Relaxed structures from a DFT study of these cases:
- N on O's site near the interface of amorphous HfO2 on amorphous InGa3Zn2O8
- N on O's site with added H near the interface of amorphous HfO2 on amorphous InGa3Zn2O8

They can include metastable forms and reference structures, such as a clean host or a free molecule. Learned potentials proposed many of the starting structures, and made any amorphous part.

A periodic cell (Ga30HHf40In10NO159Zn20), relaxed in r2SCAN:
261
Lattice="11 0 0 0 11 0 0 0 25.96" pbc="T T T"
O 6.271 8.369 0.009
Ga 0.841 4.856 0.186
O 0.544 1.295 0.319
Ga 1.795 9.33 0.566
O 4.295 10.971 0.647
O 4.482 5.725 0.76
O 0.567 7.988 0.755
Zn 4.764 1.881 0.892
O 3.438 8.436 0.935
O 10.242 5.821 0.956
In 9.666 2.438 1.05
O 7.666 9.931 1.333
Zn 7.232 0.832 1.705
O 1.788 5.498 1.705
O 7.157 5.855 1.711
Zn 7.097 7.94 1.765
In 9.746 9.842 1.818
O 0.957 10.368 1.913
O 3.08 2.032 2.045
Ga 1.325 1.277 2.067
Zn 5.666 4.565 2.112
Ga 4.481 9.723 2.071
O 6.151 2.586 2.156
O 0.505 2.985 2.333
Ga 0.447 6.781 2.267
O 9.095 7.776 2.325
O 9.273 0.88 2.49
O 8.861 3.725 2.535
Ga 8.878 5.605 2.527
In 3.415 6.743 2.529
Zn 2.565 3.83 2.603
O 5.216 8.031 2.865
O 5.745 0.016 2.967
O 1.63 7.914 3.121
Zn 4.007 1.043 3.45
O 4.161 4.816 3.382
O 3.263 10.223 3.366
Zn 7.56 2.825 3.611
O 10.588 5.744 3.58
Ga 1.445 9.702 3.731
Ga 0.103 3.984 3.866
O 10.293 9.675 3.965
O 1.165 0.778 4.096
O 8.129 6.137 4.259
Ga 6.746 10.677 4.446
In 10.05 0.796 4.528
O 1.852 3.906 4.55
In 9.141 7.958 4.5
Ga 5.607 7.91 4.672
O 7.194 8.932 4.655
O 3.085 6.665 4.823
O 7.968 1.012 4.957
O 10.113 2.953 5.027
O 6.588 3.679 4.983
Ga 3.268 4.91 5.148
O 3.914 1.84 5.221
H 4.552 1.164 5.583
Ga 7.227 5.267 5.558
O 1.579 9.37 5.603
O 5.872 6.501 5.787
O 4.355 8.712 5.83
O 5.811 0.222 5.946
Ga 2.637 7.939 6.007
In 1.891 1.091 6.082
Zn 5.163 3.185 6.127
O 9.749 7.856 6.486
O 10.694 0.252 6.565
Ga 7.404 1.095 6.801
Ga 10.36 3.361 6.804
O 3.953 4.502 6.828
Zn 0.03 9.271 6.785
Ga 4.665 10.146 6.933
O 8.023 5.016 7.206
O 0.951 2.536 7.313
O 10.602 5.108 7.258
N 3.255 0.229 7.502
O 6.177 2.279 7.543
Zn 5.708 7.416 7.462
O 8.991 2.271 7.573
Ga 9.181 6.487 7.632
O 2.024 7.456 7.687
O 8.2 10.768 7.891
O 5.842 9.311 8.002
Ga 9.87 0.618 8.227
Zn 0.94 5.884 8.309
O 7.581 7.368 8.351
Zn 4.636 1.455 8.484
In 7.561 3.539 8.727
O 0.481 9.861 8.693
Ga 4.129 4.754 8.786
Ga 7.552 9.216 8.793
O 4.536 6.693 8.854
Ga 2.298 10.446 8.932
Zn 1.591 2.662 9.063
O 3.58 2.977 9.127
O 10.281 6.849 9.21
Ga 2.855 7.433 9.427
O 5.921 4.639 9.547
O 2.382 5.505 9.612
O 3.449 9.19 9.685
Ga 10.791 8.693 10.008
O 1.967 0.854 10.065
O 9.899 1.002 10.05
O 9.016 9.268 10.098
O 4.838 0.611 10.234
O 7.103 2.081 10.159
In 6.355 6.624 10.171
O 6.486 8.883 10.436
O 8.823 4.19 10.452
O 1.36 7.836 10.614
O 0.96 3.264 10.729
Ga 9.55 5.884 10.679
Ga 4.902 9.852 10.694
Ga 8.262 0.959 10.98
In 3.546 1.984 11.117
Zn 0.482 0.484 11.172
O 8.15 6.869 11.231
Ga 1.818 4.822 11.425
Zn 7.222 3.454 11.6
O 3.538 4.027 11.658
O 10.966 5.43 11.735
Ga 7.995 8.818 11.672
O 5.096 6.744 11.856
O 0.122 9.638 11.855
In 10.255 3.151 12.034
O 7.739 10.688 12.198
O 8.396 2.089 12.528
Ga 4.722 5.105 12.486
Ga 1.174 8.083 12.495
O 4.726 9.568 12.461
O 2.133 6.371 12.82
O 3.037 1.067 12.902
O 0.11 1.331 12.89
O 6.187 4.125 12.979
Zn 5.745 8.083 13.211
O 1.343 3.823 13.31
O 7.639 8.297 13.384
O 10.651 7.505 13.486
Zn 10.406 10.409 13.471
Zn 3.503 10.272 13.658
O 9.733 4.214 13.806
Hf 0.241 5.581 13.868
Hf 1.74 2.074 14.039
O 2.2 8.68 14.021
Hf 7.478 0.799 14.087
O 4.275 5.281 14.328
Zn 8.968 7.556 14.548
O 5.823 2.025 14.711
Hf 3.192 6.953 14.695
O 8.947 10.667 14.753
O 4.94 7.964 14.966
Hf 5.634 3.999 15.053
O 0.473 10.643 15.088
O 8.579 2.132 15.325
O 6.144 10.615 15.293
O 1.662 5.712 15.353
O 3.22 2.607 15.46
O 3.272 10.679 15.532
O 7.252 5.036 15.584
O 10.05 5.973 15.616
O 0.638 2.06 15.746
Hf 9.076 4.124 15.773
Hf 10.028 0.841 16.094
Hf 4.665 1 16.108
O 7.961 7.894 16.159
Hf 1.599 9.445 16.166
Hf 6.177 8.86 16.439
O 2.739 7.684 16.601
O 0.012 8.102 16.735
O 10.958 4.068 16.981
Hf 1.895 2.997 17.136
O 5.395 3.94 17.059
Hf 0.665 6.188 17.062
O 10.086 10.38 17.516
O 5.979 1.197 17.629
O 5.483 7.173 17.557
O 8.441 4.264 17.704
Hf 9.143 8.487 17.748
Hf 6.835 5.605 17.807
O 3.519 1.845 17.86
O 9.571 1.821 17.877
O 4.938 9.705 17.934
O 7.483 9.671 17.936
O 2.147 10.1 17.908
O 2.172 4.837 18.001
Hf 3.692 8.071 18.442
O 1.091 1.833 18.582
O 8.234 6.831 18.679
Hf 5.284 2.826 18.816
Hf 10.077 3.633 18.863
O 10.749 5.747 18.881
O 1.662 7.516 18.995
Hf 6.398 10.917 19.229
Hf 10.046 0.404 19.266
Hf 2.662 0.512 19.311
O 6.087 4.747 19.442
O 10.132 8.428 19.555
O 3.841 6.435 19.672
O 6.921 2.082 19.804
Hf 1.779 5.624 19.916
O 4.619 0.93 19.995
O 3.253 9.405 20.104
O 8.342 10.799 20.136
O 8.861 4.508 20.238
O 0.766 10.786 20.164
O 0.721 3.913 20.327
O 4.167 3.434 20.425
Hf 9.454 6.486 20.43
O 9.848 2.082 20.458
Hf 0.968 8.771 20.51
O 6.128 9.736 20.957
O 2.349 1.599 21.144
Hf 4.733 5.309 21.181
Hf 7.623 3.258 21.267
O 0.402 6.785 21.26
O 8.05 7.676 21.318
Hf 0.546 2.303 21.521
O 2.651 5.593 21.747
Hf 8.095 9.618 21.818
Hf 4.356 9.03 21.871
O 10.249 9.498 21.929
Hf 4.195 1.996 21.996
O 6.629 4.884 21.993
O 5.29 7.165 22.021
O 2.263 8.438 22.165
O 9.128 5.697 22.447
O 6.213 2.127 22.487
O 4.196 10.949 22.522
O 8.681 2.813 22.944
O 4.218 3.958 22.896
Hf 7.231 6.658 22.939
O 0.449 3.481 23.125
Hf 1.609 6.756 23.071
O 0.422 0.93 23.22
O 7.22 8.681 23.511
O 8.647 10.768 23.504
Hf 10.642 10.157 23.744
Hf 9.625 4.39 23.884
O 0.267 8.192 23.934
O 3.149 1.707 24.037
O 4.274 8.9 24.024
Hf 7.097 2.169 24.371
O 3.086 6.348 24.406
O 0.296 5.788 24.513
O 5.776 5.939 24.48
Hf 1.239 2.188 24.649
Hf 3.893 10.838 24.551
O 6.049 0.295 24.665
O 8.473 6.485 24.722
Hf 4.117 4.472 24.776
O 1.91 10.258 24.961
O 8.029 3.87 25.102
Hf 7.47 9.948 25.153
O 5.423 3.001 25.368
Hf 4.614 7.428 25.377
Hf 10.163 7.355 25.386
O 10.658 3.501 25.522
O 2.308 3.822 25.488
O 9.579 9.402 25.521
Zn 7.174 5.429 25.816
O 8.165 1.232 25.89

A periodic cell (Ga30HHf40In10NO159Zn20), relaxed in r2SCAN:
261
Lattice="11 0 0 0 11 0 0 0 25.96" pbc="T T T"
O 6.262 8.375 0.003
Ga 0.837 4.856 0.185
O 0.589 1.326 0.351
Ga 1.783 9.346 0.553
O 4.263 10.981 0.645
O 4.478 5.729 0.748
O 0.538 8.016 0.774
Zn 4.753 1.879 0.947
O 3.421 8.442 0.928
O 10.247 5.821 0.959
In 9.693 2.437 1.071
O 7.662 9.938 1.331
Zn 7.246 0.85 1.693
O 1.793 5.519 1.696
O 7.165 5.86 1.705
Zn 7.089 7.945 1.758
In 9.747 9.824 1.811
O 0.964 10.377 1.908
Ga 1.361 1.285 2.101
O 3.118 2.028 2.14
O 6.176 2.605 2.141
Zn 5.678 4.577 2.079
Ga 4.468 9.747 2.065
Ga 0.433 6.781 2.269
O 9.073 7.758 2.34
O 0.544 3.007 2.358
O 9.286 0.866 2.47
O 8.854 3.713 2.544
Ga 8.869 5.59 2.55
In 3.409 6.782 2.513
Zn 2.613 3.871 2.555
O 5.219 8.057 2.844
O 5.723 0.042 2.962
O 1.607 7.909 3.14
O 4.202 4.88 3.366
O 3.251 10.194 3.384
Zn 4.004 0.978 3.618
Zn 7.529 2.857 3.626
O 10.591 5.738 3.591
Ga 1.412 9.697 3.721
Ga 0.164 4.001 3.893
O 10.288 9.653 3.955
O 1.14 0.756 4.1
O 8.107 6.093 4.286
Ga 6.748 10.704 4.43
In 10.043 0.795 4.504
O 1.952 3.994 4.546
In 9.111 7.941 4.502
Ga 5.59 7.937 4.655
O 7.183 8.953 4.654
O 3.123 6.742 4.82
O 7.986 1.028 4.939
H 2.854 2.736 4.86
O 10.179 2.949 5.03
O 6.505 3.629 5.015
O 3.514 2.033 5.172
Ga 3.418 5.012 5.155
Ga 7.146 5.231 5.569
O 1.576 9.422 5.627
O 5.834 6.52 5.77
O 4.367 8.775 5.815
O 5.789 0.336 5.872
Ga 2.662 7.998 6.023
Zn 5.062 2.914 6.086
In 1.793 0.866 6.168
O 9.747 7.825 6.474
O 10.646 0.195 6.555
Ga 7.395 1.105 6.784
Ga 10.369 3.343 6.814
O 4.037 4.466 6.804
Zn 0.012 9.222 6.818
Ga 4.705 10.238 6.875
O 7.996 5.012 7.199
O 10.602 5.088 7.266
O 0.89 2.421 7.357
Zn 5.7 7.466 7.443
N 3.269 0.208 7.545
O 6.166 2.262 7.568
O 8.97 2.275 7.552
Ga 9.162 6.468 7.623
O 2.033 7.468 7.681
O 8.195 10.781 7.88
O 5.855 9.362 7.96
Ga 9.857 0.643 8.216
Zn 0.935 5.893 8.307
O 7.57 7.38 8.331
Zn 4.636 1.446 8.517
In 7.544 3.538 8.72
Ga 4.154 4.744 8.745
O 0.514 9.844 8.694
O 4.543 6.694 8.824
Ga 7.55 9.23 8.776
Ga 2.334 10.417 8.981
Zn 1.602 2.647 9.065
O 3.58 2.98 9.129
O 10.273 6.843 9.195
Ga 2.865 7.418 9.431
O 5.919 4.639 9.559
O 2.389 5.504 9.597
O 3.466 9.161 9.745
O 9.899 1.004 10.041
Ga 10.793 8.691 10.004
O 1.978 0.839 10.086
O 9.02 9.268 10.081
O 7.103 2.08 10.158
In 6.351 6.631 10.153
O 4.835 0.614 10.267
O 8.826 4.183 10.444
O 6.489 8.888 10.419
O 1.351 7.819 10.609
O 0.971 3.258 10.731
Ga 9.55 5.878 10.669
Ga 4.918 9.857 10.725
Ga 8.262 0.96 10.976
In 3.537 1.991 11.133
Zn 0.475 0.479 11.167
O 8.149 6.868 11.21
Ga 1.821 4.825 11.414
Zn 7.224 3.456 11.595
O 3.536 4.03 11.668
O 10.964 5.424 11.729
Ga 8.001 8.814 11.658
O 5.097 6.753 11.847
O 0.119 9.63 11.849
In 10.256 3.151 12.03
O 7.751 10.682 12.191
O 8.393 2.087 12.526
Ga 4.728 5.112 12.478
Ga 1.174 8.077 12.49
O 4.772 9.587 12.495
O 2.133 6.365 12.816
O 3.033 1.059 12.914
O 0.101 1.326 12.885
O 6.193 4.133 12.974
Zn 5.761 8.071 13.218
O 1.336 3.814 13.314
O 7.654 8.287 13.371
O 10.657 7.5 13.485
Zn 10.402 10.402 13.466
Zn 3.508 10.267 13.663
O 9.729 4.213 13.804
Hf 0.243 5.574 13.865
Hf 1.728 2.063 14.042
O 2.207 8.678 14.011
Hf 7.474 0.797 14.082
O 4.279 5.282 14.322
Zn 8.973 7.55 14.547
O 5.818 2.025 14.703
Hf 3.193 6.951 14.692
O 8.944 10.663 14.748
Hf 5.639 4.001 15.045
O 4.944 7.957 14.967
O 0.474 10.644 15.081
O 8.573 2.129 15.323
O 6.143 10.616 15.295
O 1.663 5.712 15.351
O 3.209 2.599 15.462
O 3.273 10.672 15.539
O 7.255 5.037 15.582
O 10.051 5.97 15.614
O 0.627 2.058 15.75
Hf 9.078 4.119 15.771
Hf 10.022 0.836 16.091
Hf 4.662 1.002 16.105
O 7.959 7.894 16.155
Hf 1.598 9.445 16.165
Hf 6.176 8.861 16.439
O 2.74 7.686 16.597
O 0.01 8.1 16.732
O 10.956 4.068 16.981
Hf 1.89 2.993 17.136
O 5.394 3.939 17.053
Hf 0.664 6.185 17.06
O 10.087 10.378 17.513
O 5.976 1.199 17.626
O 5.482 7.173 17.558
O 8.44 4.262 17.703
Hf 9.142 8.485 17.745
Hf 6.834 5.604 17.803
O 3.516 1.844 17.861
O 9.567 1.819 17.874
O 4.938 9.705 17.935
O 7.483 9.671 17.933
O 2.141 10.097 17.91
O 2.17 4.834 17.999
Hf 3.691 8.07 18.441
O 1.087 1.829 18.583
O 8.233 6.829 18.677
Hf 5.282 2.827 18.812
Hf 10.074 3.632 18.863
O 10.747 5.745 18.88
O 1.661 7.513 18.992
Hf 6.396 10.918 19.225
Hf 10.047 0.404 19.262
Hf 2.661 0.51 19.311
O 6.084 4.748 19.436
O 10.13 8.426 19.552
O 3.838 6.434 19.669
O 6.918 2.083 19.804
Hf 1.777 5.622 19.913
O 4.618 0.931 19.993
O 3.253 9.405 20.102
O 8.342 10.8 20.132
O 8.861 4.508 20.241
O 0.764 10.785 20.166
O 0.72 3.911 20.327
O 4.164 3.435 20.423
Hf 9.452 6.485 20.429
O 9.848 2.081 20.454
Hf 0.966 8.769 20.506
O 6.125 9.735 20.948
O 2.348 1.596 21.144
Hf 4.732 5.309 21.178
Hf 7.62 3.256 21.268
O 0.399 6.782 21.258
O 8.048 7.676 21.317
Hf 0.545 2.299 21.52
O 2.65 5.591 21.744
Hf 8.09 9.618 21.812
Hf 4.354 9.033 21.869
O 10.248 9.491 21.926
Hf 4.196 1.999 21.992
O 6.629 4.887 21.988
O 5.284 7.167 22.018
O 2.262 8.436 22.16
O 6.212 2.13 22.493
O 9.125 5.7 22.454
O 4.202 10.953 22.52
O 8.686 2.803 22.938
O 4.221 3.96 22.896
Hf 7.225 6.662 22.938
O 0.455 3.48 23.125
Hf 1.609 6.754 23.067
O 0.411 0.933 23.226
O 7.193 8.69 23.498
O 8.645 10.759 23.498
Hf 10.639 10.154 23.738
Hf 9.63 4.377 23.87
O 0.275 8.192 23.938
O 3.147 1.712 24.027
O 4.259 8.906 24.023
Hf 7.088 2.18 24.382
O 3.08 6.346 24.404
O 0.292 5.786 24.512
O 5.771 5.943 24.474
Hf 3.891 10.847 24.548
O 6.046 0.298 24.678
Hf 1.244 2.185 24.653
O 8.459 6.532 24.725
Hf 4.12 4.469 24.778
O 1.897 10.272 24.948
O 8.014 3.898 25.07
Hf 7.466 9.945 25.145
O 5.409 2.994 25.386
Hf 4.606 7.432 25.368
Hf 10.165 7.352 25.382
O 10.65 3.499 25.523
O 2.309 3.821 25.502
O 9.574 9.403 25.515
Zn 7.181 5.452 25.808
O 8.179 1.253 25.883

A periodic cell (Ga30HHf40In10NO159Zn20), relaxed in r2SCAN:
261
Lattice="11 0 0 0 11 0 0 0 25.96" pbc="T T T"
O 6.307 8.374 0.002
Ga 0.858 4.85 0.204
O 0.578 1.29 0.324
Ga 1.815 9.331 0.579
O 4.312 10.973 0.64
O 4.499 5.735 0.744
O 0.574 7.999 0.789
O 3.461 8.453 0.934
Zn 4.774 1.881 0.983
O 10.27 5.832 0.951
In 9.694 2.439 1.069
O 7.686 9.957 1.327
Zn 7.264 0.853 1.722
O 1.81 5.49 1.711
O 7.151 5.844 1.728
Zn 7.08 7.966 1.782
In 9.758 9.836 1.836
O 0.98 10.361 1.924
Ga 1.36 1.268 2.089
O 3.11 2.001 2.091
Zn 5.702 4.534 2.149
Ga 4.481 9.762 2.093
O 6.253 2.593 2.159
O 0.525 2.991 2.326
Ga 0.505 6.778 2.283
O 9.034 7.772 2.328
O 9.291 0.888 2.495
Ga 8.866 5.661 2.549
In 3.454 6.713 2.547
O 8.955 3.768 2.586
Zn 2.543 3.784 2.66
O 5.227 8.047 2.862
O 5.75 0.037 2.969
O 1.699 7.908 3.129
O 4.168 4.776 3.352
O 3.283 10.245 3.405
Zn 4.049 1.049 3.646
O 10.569 5.818 3.583
Zn 7.644 2.855 3.668
Ga 1.472 9.707 3.744
Ga 0.004 4.013 3.823
O 10.287 9.66 3.963
O 1.149 0.786 4.081
O 8.115 6.117 4.312
Ga 6.77 10.714 4.444
In 9.125 7.949 4.513
In 10.065 0.789 4.551
O 1.737 4.012 4.555
O 7.196 8.96 4.646
Ga 5.616 7.928 4.67
O 3.185 6.604 4.833
O 7.998 1.042 4.967
O 10.07 2.971 5.03
O 6.612 3.67 5.02
O 3.712 2.202 5.086
Ga 3.3 4.805 5.133
Ga 7.178 5.269 5.625
O 1.548 9.289 5.576
O 5.894 6.566 5.831
O 4.36 8.731 5.842
O 5.838 0.299 5.912
In 1.97 1.429 5.967
Zn 5.157 2.963 6.041
Ga 2.644 7.899 5.951
O 9.709 7.897 6.505
O 10.693 0.303 6.576
Zn 0.004 9.328 6.731
Ga 7.384 1.115 6.82
Ga 10.27 3.415 6.801
O 4.032 4.476 6.806
Ga 4.631 10.267 6.822
O 10.53 5.163 7.24
O 0.892 2.648 7.312
O 7.966 5.036 7.292
N 3.179 0.298 7.394
Zn 5.625 7.564 7.449
O 6.151 2.281 7.603
O 8.955 2.315 7.637
Ga 9.116 6.531 7.631
O 2.02 7.467 7.651
O 8.22 10.774 7.864
O 5.756 9.468 8.033
Ga 9.867 0.647 8.224
Zn 0.917 5.93 8.21
O 7.52 7.444 8.34
Zn 4.468 1.512 8.355
Ga 4.128 4.784 8.684
O 0.428 9.853 8.674
In 7.487 3.536 8.83
O 4.517 6.746 8.846
Ga 7.499 9.284 8.776
Ga 2.228 10.475 8.795
Zn 1.523 2.685 9.046
O 3.519 3.03 9.111
O 10.238 6.863 9.214
Ga 2.832 7.483 9.378
O 5.85 4.637 9.543
O 2.356 5.539 9.542
O 3.388 9.263 9.62
O 1.963 0.848 9.998
O 7.178 1.747 10
Ga 10.745 8.683 9.982
O 9.982 1.029 10.069
H 6.253 1.356 10.104
In 6.336 6.626 10.114
O 8.972 9.304 10.112
O 4.878 0.725 10.192
O 6.444 8.905 10.427
O 8.748 4.157 10.534
O 1.343 7.839 10.592
Ga 4.862 9.909 10.594
Ga 9.539 5.85 10.652
O 1.117 3.233 10.803
Ga 8.401 0.919 11.046
In 3.451 2.08 11.064
Zn 0.57 0.393 11.18
O 8.131 6.834 11.216
Ga 1.857 4.943 11.315
O 3.489 4.078 11.732
O 10.975 5.365 11.675
Ga 7.949 8.809 11.655
O 0.061 9.601 11.842
O 5.168 6.661 11.863
In 10.451 3.039 12.105
O 7.7 10.698 12.223
Zn 7.805 3.963 12.343
O 4.639 9.55 12.36
O 8.503 2.071 12.521
Ga 4.817 5.023 12.504
Ga 1.134 8.079 12.47
O 3.096 1.134 12.844
O 2.056 6.341 12.786
O 0.209 1.194 12.935
O 6.114 3.891 13.117
Zn 5.682 8.091 13.141
O 10.607 7.481 13.445
O 7.588 8.278 13.362
O 1.081 3.683 13.5
Zn 10.333 10.383 13.462
O 9.389 4.38 13.598
Zn 3.449 10.295 13.562
Hf 0.155 5.543 13.817
O 2.176 8.677 13.978
Hf 7.426 0.816 14.075
Hf 1.854 1.982 14.16
O 4.237 5.281 14.298
Zn 8.97 7.606 14.513
Hf 3.133 6.919 14.641
O 8.851 10.681 14.752
O 5.751 1.875 14.91
O 4.899 7.919 14.907
O 0.273 10.46 15.14
Hf 5.296 3.815 15.19
O 6.156 10.472 15.21
O 8.595 2.154 15.278
O 1.584 5.733 15.283
O 3.007 10.931 15.347
O 3.2 2.888 15.467
O 7.037 4.917 15.631
O 9.999 5.892 15.569
Hf 8.885 4.15 15.729
O 0.735 1.851 15.848
Hf 9.984 0.813 16.099
O 8.012 7.859 16.151
Hf 1.557 9.41 16.151
Hf 4.738 0.586 16.267
Hf 6.174 8.723 16.343
O 2.687 7.651 16.562
O 10.959 8.06 16.774
O 10.951 4.002 16.939
Hf 0.603 6.13 17.014
Hf 1.891 2.969 17.18
O 5.282 3.966 17.192
O 4.712 9.761 17.406
O 5.465 7.181 17.579
O 9.949 10.373 17.552
O 6.044 1.152 17.707
O 8.421 4.273 17.678
O 3.517 1.762 17.849
Hf 6.77 5.552 17.841
Hf 9.074 8.473 17.805
O 9.571 1.825 17.872
O 2.104 10.104 17.877
O 2.135 4.844 17.971
O 7.325 9.573 18.013
Hf 3.652 8.067 18.399
O 1.071 1.785 18.65
O 8.183 6.796 18.699
Hf 10.081 3.627 18.842
Hf 5.278 2.773 18.867
O 10.733 5.74 18.858
O 1.677 7.55 19.034
Hf 10.168 0.448 19.254
Hf 2.704 0.468 19.336
Hf 6.564 0 19.357
O 6.112 4.695 19.504
O 3.836 6.396 19.627
O 10.096 8.38 19.585
O 6.981 2.078 19.85
Hf 1.785 5.639 19.898
O 4.679 0.921 20.004
O 3.486 9.422 19.996
O 8.859 4.48 20.211
O 0.833 10.72 20.175
O 8.468 10.801 20.16
O 0.74 3.92 20.296
O 4.162 3.415 20.449
Hf 9.435 6.444 20.433
O 9.892 2.085 20.471
Hf 0.886 8.728 20.555
O 6.224 9.784 21.011
O 2.377 1.58 21.138
Hf 4.726 5.306 21.189
Hf 7.633 3.288 21.318
O 0.386 6.741 21.278
O 8.081 7.665 21.342
Hf 0.586 2.333 21.524
O 2.66 5.586 21.731
Hf 4.411 9.039 21.856
Hf 8.177 9.603 21.858
Hf 4.202 2.003 22.045
O 6.615 4.89 22.025
O 5.314 7.174 21.992
O 10.319 9.458 21.969
O 2.314 8.418 22.081
O 9.105 5.643 22.431
O 6.218 2.14 22.508
O 4.215 10.948 22.521
O 4.223 3.971 22.921
O 8.683 2.817 22.979
Hf 7.244 6.655 22.956
O 0.461 3.492 23.128
Hf 1.648 6.752 23.077
O 0.456 0.936 23.216
O 7.267 8.68 23.524
O 8.721 10.749 23.52
Hf 10.72 10.158 23.79
Hf 9.63 4.397 23.916
O 3.166 1.699 24.032
O 0.348 8.192 23.963
O 4.295 8.899 24.013
Hf 7.093 2.184 24.41
O 3.115 6.359 24.399
O 0.322 5.783 24.507
O 5.803 5.957 24.483
Hf 3.917 10.832 24.56
O 6.076 0.29 24.656
Hf 1.257 2.193 24.659
O 8.519 6.466 24.713
Hf 4.14 4.482 24.816
O 1.916 10.251 24.958
O 8.039 3.878 25.14
Hf 7.511 9.966 25.164
O 5.42 2.992 25.406
Hf 10.202 7.347 25.398
Hf 4.636 7.447 25.395
O 10.676 3.496 25.53
O 2.324 3.827 25.485
O 9.624 9.396 25.535
Zn 7.19 5.452 25.832
O 8.198 1.232 25.878
